Relaxed structures from a DFT study of the etch step (*O)2Si(CH3)2 + H2O(g) → (*O)Si(CH3)2(OH) + *OH (H2O breaking the Si-O back bond) on amorphous SiO2 with 4.1 Si-CH3 per nm²

They can include metastable forms, forms that only their symmetry keeps from distorting, and reference structures, such as a clean host or a free molecule. Many lattices were held, and may come from another functional. Learned potentials proposed many of the starting structures, and made any amorphous part.

A slab (6 C, 26 H, 55 O and 29 Si atoms), relaxed in r2SCAN+rVV10 with the first 34 atoms held:
116
Lattice="12.0481 0 0 -0.1842 12.0409 0 0 0 27.5" pbc="T T F"
H 6.495 8.504 6
H 1.397 2.37 6.221
H 5.891 4.253 6.189
H 11.44 11.547 6.235
O 0.269 11.591 6.618
O 0.771 2.226 6.933
O 8.161 3.645 7.092
H 10.633 4.226 7.212
Si 6.606 3.958 7.436
Si 6.571 8.685 7.449
Si 0.771 0.764 7.654
O 7.192 10.182 7.743
H 2.94 4.14 7.884
Si 9.444 3.98 8.027
O 5.941 2.668 8.148
O 7.549 7.546 8.092
O 5.076 8.57 8.086
O 2.237 0.405 8.21
O 6.488 5.182 8.481
O 9.145 0.083 8.704
O 11.695 0.874 8.784
O 9.067 5.368 8.81
O 3.884 10.753 8.875
O 9.703 2.679 8.951
Si 7.654 6.183 8.968
Si 7.948 10.878 9
Si 3.326 0.06 9.347
Si 10.2 1.178 9.301
Si 4.285 9.267 9.312
O 8.806 9.659 9.647
O 2.968 8.441 9.835
O 6.863 11.426 10.101
O 5.329 9.28 10.562
O 2.308 11.819 10.685
Si 3.028 4.302 9.328
O 3.022 5.895 9.478
O 4.468 1.166 9.66
Si 5.363 2.513 9.658
O 4.396 3.753 9.993
O 1.823 3.586 10.141
O 7.28 6.467 10.507
Si 2.836 7.029 10.582
O 6.549 2.616 10.769
O 10.358 1.094 10.903
Si 9.157 9.458 11.231
O 1.374 6.797 11.26
O 11.738 3.303 11.505
O 10.641 9.987 11.53
O 4.099 7.056 11.613
O 9.066 3.191 11.71
Si 1.303 3.325 11.653
Si 7.087 11.505 11.714
O 8.981 7.946 11.754
Si 7.64 2.445 11.949
Si 10.475 2.381 11.891
Si 4.975 8.405 11.93
Si 7.658 7.032 11.973
Si 1.975 0.289 12.122
O 7.969 0.874 12.061
O 8.119 10.34 12.099
O 1.933 1.925 12.216
O 0.294 11.8 12.323
O 6.395 7.92 12.533
O 1.696 4.592 12.625
Si 1.145 6.135 12.729
O 5.833 11.409 12.733
Si 11.384 10.611 12.818
O 4.043 9.291 12.91
O 8.045 5.896 13.037
H 7.506 5.116 13.206
O 2.701 11.621 13.255
O 10.756 1.897 13.399
O 7.165 2.918 13.433
O 11.703 6.127 13.392
O 0.186 9.377 13.433
O 1.933 7.206 13.687
O 10.347 11.309 13.869
Si 3.372 10.323 13.968
Si 1.153 8.478 14.377
Si 5.93 11.446 14.401
Si 10.321 0.779 14.497
H 8.245 10.569 14.677
O 8.772 1.141 14.835
Si 7.405 2.038 14.824
H 7.008 9.33 14.758
O 6.201 0.954 14.89
O 2.299 9.501 14.882
Si 11.508 6.306 15.032
C 7.245 10.357 15.045
O 4.505 10.887 14.951
H 7.079 7.142 15.232
O 9.953 6.399 15.427
H 11.928 3.954 15.501
O 0.176 7.758 15.467
H 1.367 4.887 15.693
H 0.369 0.783 15.767
C 0.289 4.896 15.879
C 11.356 0.902 16.01
H 8.177 3.97 16.086
H 7.269 10.401 16.137
C 7.392 3.22 16.224
H 6.433 3.74 16.281
C 7.31 7.069 16.298
H 10.494 8.934 16.336
H 11.229 1.861 16.517
O 9.561 8.799 16.54
Si 9.125 7.214 16.606
H 11.083 0.111 16.714
H 6.939 6.106 16.657
H 6.762 7.854 16.826
H 0.13 4.931 16.96
H 7.564 2.708 17.174
C 9.599 6.482 18.248
H 9.392 5.408 18.285
H 10.663 6.629 18.46
H 9.037 6.957 19.059

A slab (6 C, 26 H, 55 O and 29 Si atoms), relaxed in r2SCAN+rVV10 with the first 34 atoms held:
116
Lattice="12.0481 0 0 -0.1842 12.0409 0 0 0 27.5" pbc="T T F"
H 6.495 8.504 6
H 1.397 2.37 6.221
H 5.891 4.253 6.189
H 11.44 11.547 6.236
O 0.269 11.59 6.618
O 0.771 2.226 6.933
O 8.161 3.645 7.092
H 10.634 4.226 7.212
Si 6.606 3.958 7.436
Si 6.571 8.685 7.449
Si 0.771 0.764 7.654
O 7.192 10.182 7.744
H 2.94 4.14 7.884
Si 9.444 3.98 8.027
O 5.941 2.668 8.148
O 7.549 7.546 8.092
O 5.076 8.57 8.086
O 2.237 0.405 8.21
O 6.488 5.182 8.481
O 9.145 0.083 8.704
O 11.695 0.874 8.784
O 9.067 5.368 8.81
O 3.884 10.753 8.875
O 9.703 2.679 8.951
Si 7.654 6.183 8.968
Si 7.948 10.878 9
Si 3.326 0.06 9.346
Si 10.2 1.178 9.301
Si 4.285 9.267 9.312
O 8.806 9.659 9.647
O 2.968 8.441 9.835
O 6.863 11.426 10.101
O 5.329 9.28 10.562
O 2.308 11.819 10.685
Si 3.021 4.295 9.328
O 3.021 5.89 9.473
O 4.473 1.162 9.661
Si 5.365 2.513 9.663
O 4.387 3.745 9.995
O 1.808 3.578 10.133
O 7.3 6.461 10.512
Si 2.839 7.025 10.577
O 6.554 2.626 10.772
O 10.359 1.111 10.904
Si 9.173 9.465 11.224
O 1.377 6.787 11.254
O 11.734 3.309 11.542
O 10.658 9.983 11.521
O 4.105 7.051 11.603
Si 1.306 3.318 11.653
O 8.992 7.948 11.741
Si 7.1 11.504 11.716
O 9.061 3.212 11.776
Si 10.472 2.377 11.914
Si 4.967 8.406 11.929
O 7.992 0.875 12.02
Si 7.623 2.441 11.974
Si 7.646 7.065 11.965
Si 1.98 0.281 12.127
O 8.138 10.342 12.098
O 1.927 1.916 12.214
O 0.305 11.779 12.341
O 6.394 7.938 12.535
O 1.732 4.581 12.612
Si 1.173 6.119 12.725
Si 11.397 10.584 12.826
O 5.866 11.398 12.758
O 4.028 9.292 12.895
H 8.617 5.302 12.967
O 7.887 5.923 13.086
O 2.714 11.623 13.258
O 10.746 1.866 13.413
O 11.738 6.077 13.406
O 0.177 9.334 13.432
O 7.126 2.83 13.459
O 1.957 7.2 13.67
O 10.355 11.271 13.878
Si 3.365 10.312 13.968
Si 1.159 8.453 14.381
Si 5.934 11.395 14.43
Si 10.31 0.739 14.505
H 8.211 10.453 14.649
O 8.753 1.062 14.825
Si 7.391 1.977 14.848
H 7.516 6.516 14.91
O 2.287 9.497 14.877
O 6.196 0.889 14.957
H 6.954 9.249 14.963
O 4.501 10.845 14.958
Si 11.6 6.241 15.062
C 7.234 10.298 15.099
O 10.042 6.238 15.448
H 0.066 3.898 15.522
O 0.222 7.704 15.475
H 1.524 4.888 15.657
H 0.348 0.799 15.795
O 7.526 6.882 15.809
C 0.453 4.858 15.877
H 9.715 9.265 15.946
C 11.33 0.889 16.026
H 8.275 3.854 16.086
C 7.434 3.169 16.232
H 7.313 10.479 16.175
H 6.527 3.776 16.269
H 11.169 1.847 16.525
Si 8.997 6.955 16.516
H 11.074 0.093 16.732
C 9.564 8.686 16.86
H 0.332 4.896 16.963
H 7.563 2.667 17.194
H 10.515 8.66 17.399
H 8.836 9.213 17.483
H 8.727 4.964 17.988
C 8.993 6.015 18.116
H 9.974 6.065 18.598
H 8.267 6.456 18.807
